Relaxed structures: amorphous Fe44Co27Ta17Nb12

A learned potential made each cell by melting and quenching, and DFT then relaxed it at 0 K.

A cell of the glass, with its volume free (27 Co, 44 Fe, 12 Nb and 17 Ta atoms), relaxed in r2SCAN:
100
Lattice="11.014 0 0 0 11.014 0 0 0 11.014" pbc="T T T"
Fe 6.536 9.001 0.155
Fe 3.478 3.764 0.338
Fe 5.789 4.482 0.436
Co 10.065 1.795 0.533
Fe 1.244 2.749 0.455
Ta 7.66 0.342 0.725
Co 1.485 5.129 0.831
Co 9.932 10.465 0.879
Fe 8.172 5.205 0.997
Fe 4.436 8.186 0.998
Fe 10.448 6.166 1.443
Ta 8.478 8.024 1.449
Fe 3.315 1.642 1.482
Nb 1.932 7.515 1.512
Co 3.788 5.7 1.732
Fe 5.562 0.995 1.897
Co 0.669 9.567 2.029
Ta 7.357 3.073 2.216
Ta 10.338 3.668 2.235
Fe 1.033 1.248 2.371
Ta 6.196 6.269 2.437
Ta 3.088 10.199 2.431
Co 4.835 3.418 2.479
Ta 6.049 9.582 2.637
Fe 9.696 1.158 2.749
Ta 2.194 3.691 2.884
Fe 8.863 9.934 3.156
Fe 4.155 7.68 3.292
Co 7.467 0.852 3.438
Fe 8.595 5.49 3.477
Nb 10.529 7.701 3.49
Co 1.91 6.174 3.622
Fe 4.201 5.189 4.031
Fe 7.694 7.953 3.994
Co 2.056 8.595 4.027
Nb 5.082 1.138 4.205
Co 2.517 0.902 4.299
Fe 8.953 2.909 4.268
Ta 0.361 10.423 4.304
Fe 10.875 5.082 4.527
Fe 6.271 3.709 4.569
Co 4.387 9.697 4.764
Ta 0.393 2.341 4.878
Co 3.556 3.011 4.916
Fe 9.233 0.516 5.136
Fe 6.994 10.119 5.055
Ta 6.554 6.082 5.383
Fe 9.338 9.099 5.437
Fe 2.048 4.774 5.53
Fe 9.278 6.738 5.645
Co 7.425 1.878 5.743
Nb 3.66 7.18 5.757
Fe 8.898 4.384 6.022
Nb 0.876 7.425 6.146
Ta 2.276 9.813 6.309
Co 4.482 4.756 6.351
Co 3.585 0.843 6.488
Fe 7.337 8.198 6.5
Co 5.224 2.568 6.574
Co 5.972 0.389 6.707
Co 10.69 10.475 6.836
Fe 0.437 3.617 7.05
Fe 9.49 1.969 7.116
Co 6.812 4.122 7.142
Co 2.806 3.053 7.199
Nb 5.106 9.274 7.246
Fe 8.13 10.582 7.27
Fe 8.05 6.126 7.576
Fe 2.714 5.698 7.679
Fe 10.65 5.74 7.667
Ta 1.279 1.13 7.842
Fe 5.367 6.505 7.919
Ta 9.735 8.341 7.953
Fe 2.941 7.994 8.198
Fe 7.157 2.012 8.349
Fe 9.214 4.009 8.46
Fe 4.804 1.184 8.578
Co 0.962 9.464 8.613
Ta 4.684 3.841 8.835
Co 7.052 8.018 8.85
Fe 3.148 10.448 8.783
Fe 6.618 10.702 9.22
Nb 9.733 0.225 9.344
Ta 1.687 4.171 9.308
Co 10.886 2.424 9.373
Fe 6.854 5.088 9.386
Fe 1.046 6.834 9.364
Co 4.826 8.533 9.623
Fe 2.95 1.885 9.829
Nb 8.993 6.418 9.988
Co 8.516 9.34 10.071
Nb 3.663 6.264 10.202
Nb 8.197 3.064 10.521
Fe 2.533 8.886 10.535
Fe 10.518 4.516 10.665
Nb 10.799 8.553 10.752
Nb 1.35 0.185 10.92
Co 5.518 2.223 10.875
Co 6.253 6.771 10.93
Ta 4.54 10.771 10.966

A cell of the glass, with its volume free (27 Co, 44 Fe, 12 Nb and 17 Ta atoms), relaxed in r2SCAN:
100
Lattice="10.9982 0 0 0 10.9982 0 0 0 10.9982" pbc="T T T"
Nb 3.512 1.301 0.124
Fe 6.557 7.293 0.304
Fe 7.571 4.861 0.451
Fe 5.205 5.217 0.49
Nb 2.651 5.464 0.486
Ta 0.422 0.617 0.593
Co 1.319 3.021 0.63
Co 9.877 4.134 0.621
Ta 8.338 2.176 0.681
Ta 9.288 8.945 0.943
Co 3.912 3.364 1.196
Co 4.308 7.428 1.36
Fe 7.497 10.755 1.472
Fe 5.506 0.932 1.638
Fe 8.991 6.321 1.749
Fe 0.489 5.194 1.794
Fe 0.681 9.287 1.832
Fe 6.208 3.607 1.974
Fe 2.079 7.256 2.111
Nb 3.097 9.979 2.098
Fe 5.862 9.145 2.18
Co 9.694 0.18 2.433
Fe 2.386 1.494 2.385
Ta 10.526 2.56 2.701
Ta 6.33 6.284 2.712
Fe 8.372 4.259 2.794
Fe 2.129 3.763 2.884
Co 4.048 5.254 2.869
Co 10.797 7.185 2.945
Fe 8.026 8.226 2.935
Fe 4.638 2.49 3.284
Ta 7.468 1.853 3.481
Fe 0.889 0.105 3.681
Fe 3.992 8.009 3.727
Fe 10.562 5.064 3.888
Co 7.802 10.428 3.974
Fe 1.528 8.534 4.107
Fe 2.108 5.945 4.192
Nb 10.008 9.137 4.167
Nb 5.361 10.79 4.178
Fe 6.223 4.377 4.429
Fe 6.273 8.191 4.436
Fe 2.989 1.49 4.687
Nb 8.563 6.337 4.804
Fe 9.079 3.233 4.853
Fe 3.578 3.899 4.869
Fe 2.919 10.139 5.064
Ta 9.743 0.772 5.202
Ta 0.83 3.29 5.195
Co 4.415 6.217 5.166
Co 5.457 2.365 5.518
Ta 0.442 6.566 6.044
Co 0.694 9.724 6.04
Co 7.308 1.117 6.134
Ta 7.739 9.157 6.128
Co 1.141 1.067 6.247
Fe 6.433 6.428 6.288
Fe 2.61 7.79 6.253
Ta 4.886 8.776 6.396
Fe 9.816 4.804 6.516
Fe 4.725 0.375 6.582
Co 2.628 5.116 6.641
Co 9.928 8.363 6.66
Nb 7.54 3.8 6.771
Fe 4.986 4.357 6.821
Ta 3.179 2.377 7.074
Co 9.736 2.349 7.185
Co 2.555 10.488 7.424
Co 8.888 10.866 7.514
Fe 4.391 6.502 7.648
Co 8.361 6.524 7.557
Nb 0.735 3.758 7.906
Fe 5.74 2.331 8.164
Fe 0.994 8.631 8.253
Nb 6.577 10.561 8.332
Nb 10.994 0.296 8.443
Fe 10.486 6.383 8.434
Fe 6.414 7.875 8.619
Fe 3.635 8.745 8.609
Ta 2.06 6.42 8.731
Fe 8.155 1.822 8.841
Co 4.198 0.625 8.874
Ta 9.184 8.775 8.922
Nb 6.327 5.238 9.027
Ta 9.091 4.318 9.198
Fe 1.85 1.748 9.316
Ta 3.538 3.937 9.362
Fe 2.261 10.404 9.898
Co 10.475 2.357 9.971
Fe 4.387 6.901 9.996
Co 0.667 4.671 10.076
Co 8.496 6.721 10.186
Co 9.072 0.082 10.335
Co 6.432 0.749 10.415
Co 0.18 9.491 10.362
Co 7.298 9.312 10.491
Fe 5.897 2.993 10.579
Fe 2.391 8.245 10.845
Ta 4.854 9.569 10.76
Nb 0.05 6.974 10.899

A cell of the glass, with its volume free (27 Co, 44 Fe, 12 Nb and 17 Ta atoms), relaxed in r2SCAN:
100
Lattice="11.0091 0 0 0 11.0091 0 0 0 11.0091" pbc="T T T"
Fe 4.557 8.971 0.202
Nb 7.212 8.367 0.3
Nb 8.363 0.542 0.488
Co 10.672 1.782 0.474
Fe 4.533 4.818 0.611
Co 4.108 0.503 0.721
Co 2.196 10.166 0.736
Ta 10.246 4.228 0.838
Fe 9.956 7.467 0.796
Fe 6.168 1.79 0.98
Nb 1.994 7.744 1.36
Fe 4.734 7.125 1.519
Nb 10.893 10.301 1.497
Fe 3.636 2.757 1.573
Fe 6.763 5.639 1.62
Fe 6.217 10.421 1.723
Fe 8.08 3.426 1.84
Fe 8.396 9.454 2.334
Co 4.068 9.722 2.328
Co 1.16 3.295 2.37
Fe 0.361 5.789 2.369
Co 8.961 6.128 2.451
Ta 2.945 5.227 2.582
Nb 2.229 0.965 2.7
Fe 10.201 1.629 2.767
Fe 6.667 7.747 2.885
Co 4.852 0.958 2.986
Ta 5.739 3.468 3.015
Ta 10.516 8.245 3.249
Fe 1.843 9.416 3.218
Ta 7.672 1.219 3.452
Fe 5.158 5.791 3.468
Ta 9.709 3.934 3.948
Co 1.54 7.116 3.992
Co 7.467 5.332 4.071
Ta 4.074 8.027 4.055
Fe 3.291 3.187 4.319
Ta 6.345 9.852 4.336
Co 8.364 7.697 4.432
Co 1.231 4.795 4.469
Fe 9.03 10.207 4.576
Co 3.549 10.534 4.551
Fe 0.896 2.498 4.652
Ta 0.488 10.876 4.776
Fe 10.257 6.278 4.946
Fe 3.39 5.923 5.08
Co 7.438 3.048 5.182
Ta 5.233 1.5 5.297
Fe 9.651 1.677 5.278
Fe 6.173 7.167 5.417
Fe 2.103 8.679 5.666
Co 2.52 1.246 5.815
Ta 5.449 4.559 5.837
Fe 10.712 8.61 5.917
Co 1.384 6.464 6.27
Nb 7.42 0.514 6.549
Co 2.686 4.321 6.531
Nb 8.304 5.459 6.504
Ta 0.131 4.213 6.743
Nb 8.144 8.562 6.738
Fe 5.7 9.311 6.713
Fe 3.536 10.196 6.845
Fe 9.783 10.841 6.938
Fe 0.432 1.656 7.054
Fe 3.935 2.507 7.203
Ta 3.893 7.2 7.236
Co 1.131 10.331 7.253
Ta 8.838 2.79 7.514
Co 6.253 2.887 7.496
Fe 6.308 6.687 7.76
Nb 10.458 6.824 7.762
Co 5.211 0.416 8.078
Fe 1.594 8.236 8.119
Fe 2.434 1.065 8.354
Co 1.741 5.583 8.495
Co 10.133 9.166 8.453
Co 2.086 3.259 8.648
Nb 4.4 4.759 8.73
Fe 7.278 4.661 8.799
Fe 7.675 10.073 8.908
Fe 5.692 8.606 9.013
Co 9.259 0.862 9.081
Co 9.751 4.848 9.081
Fe 8.338 7.238 9.205
Fe 6.981 1.662 9.313
Fe 10.955 2.812 9.341
Nb 3.208 9.987 9.431
Ta 0.441 0.033 9.644
Nb 4.393 2.248 9.903
Ta 3.195 6.986 10.068
Fe 5.88 6.393 10.24
Co 8.618 2.998 10.312
Fe 0.66 8.538 10.282
Fe 5.849 10.791 10.306
Fe 0.378 6.197 10.367
Co 9.335 9.451 10.605
Fe 6.474 3.837 10.866
Ta 2.07 4.265 10.916
Co 8.343 5.606 10.895
Fe 2.005 1.587 10.989

A cell of the glass, with its volume free (27 Co, 44 Fe, 12 Nb and 17 Ta atoms), relaxed in r2SCAN:
100
Lattice="11.0017 0 0 0 11.0017 0 0 0 11.0017" pbc="T T T"
Ta 8.551 0.603 0.405
Co 6.83 4.508 0.401
Fe 7.461 6.709 0.353
Fe 1.513 8.624 0.356
Fe 7.918 9.078 0.493
Fe 1.202 5.836 0.686
Nb 0.663 0.084 0.85
Nb 1.793 2.832 0.894
Ta 4.203 4.271 0.933
Fe 5.676 8.353 1.125
Ta 10.061 7.319 1.169
Fe 4.232 1.545 1.328
Co 8.453 3.002 1.306
Co 10.691 4.259 1.621
Ta 3.278 7.085 1.687
Nb 3.675 10.008 1.65
Fe 6.53 0.875 1.817
Co 5.839 6.087 1.934
Fe 8.406 5.363 2.236
Fe 9.676 9.911 2.207
Co 10.316 1.704 2.251
Co 2.225 0.863 2.582
Fe 2.209 4.885 2.597
Fe 7.685 7.657 2.579
Ta 6.356 3.302 2.765
Fe 7.136 9.886 2.848
Nb 1.003 8.639 3.141
Co 3.564 2.895 3.283
Fe 0.998 2.918 3.364
Co 9.251 3.645 3.504
Fe 4.326 5.337 3.508
Co 9.781 7.526 3.611
Nb 5.068 0.74 3.757
Ta 8.322 1.118 3.826
Fe 0.193 0.198 3.852
Nb 0.3 5.539 3.879
Ta 5.039 8.173 3.909
Co 3.087 9.788 4.02
Fe 6.645 5.65 4.119
Co 2.5 6.921 4.297
Fe 7.378 7.804 4.864
Ta 2.225 1.211 5.035
Nb 9.614 9.506 5.005
Fe 5.309 3.752 5.117
Co 2.621 4.204 5.115
Fe 7.719 3.516 5.27
Nb 9.131 5.803 5.347
Fe 6.931 10.047 5.277
Nb 10.532 2.742 5.351
Co 4.378 6.156 5.655
Fe 1.317 9.705 5.689
Fe 0.356 7.572 5.83
Fe 6.594 1.289 6.039
Nb 4.405 10.455 6.017
Co 4.158 2.106 6.093
Co 3.155 8.238 6.171
Co 0.231 4.713 6.531
Fe 5.589 8.172 6.615
Ta 6.529 5.745 6.814
Fe 8.653 10.803 6.969
Ta 0.193 0.529 7.055
Fe 8.671 2.101 7.067
Ta 2.134 5.999 7.135
Fe 4.293 4.319 7.247
Ta 8.288 8.006 7.164
Ta 2.046 3.004 7.358
Fe 6.615 3.318 7.395
Fe 8.969 4.72 7.694
Co 10.433 6.667 7.75
Fe 6.453 10.196 7.691
Fe 2.671 0.441 7.772
Co 10.383 9.197 7.878
Fe 10.532 2.842 8.132
Ta 4.933 1.465 8.314
Fe 4.277 6.819 8.257
Co 4.293 9.541 8.325
Nb 1.882 8.67 8.376
Co 7.346 1.049 8.83
Co 9.818 0.747 9.21
Co 7.282 5.647 9.193
Ta 6.32 8.068 9.329
Fe 8.245 9.875 9.254
Fe 5.456 4.091 9.42
Fe 3.063 4.439 9.418
Ta 0.468 4.612 9.407
Co 0.886 10.573 9.385
Fe 1.255 1.813 9.495
Nb 8.268 3.154 9.638
Fe 8.956 7.439 9.599
Fe 0.312 7.167 9.79
Co 2.592 6.59 10.014
Fe 3.552 2.222 10.135
Fe 3.066 10.84 10.154
Fe 3.921 8.509 10.398
Fe 10.21 9.387 10.522
Ta 5.757 10.682 10.533
Co 5.03 6.258 10.577
Co 9.385 5.228 10.805
Fe 10.399 2.557 10.861
Co 6.127 2.283 10.961
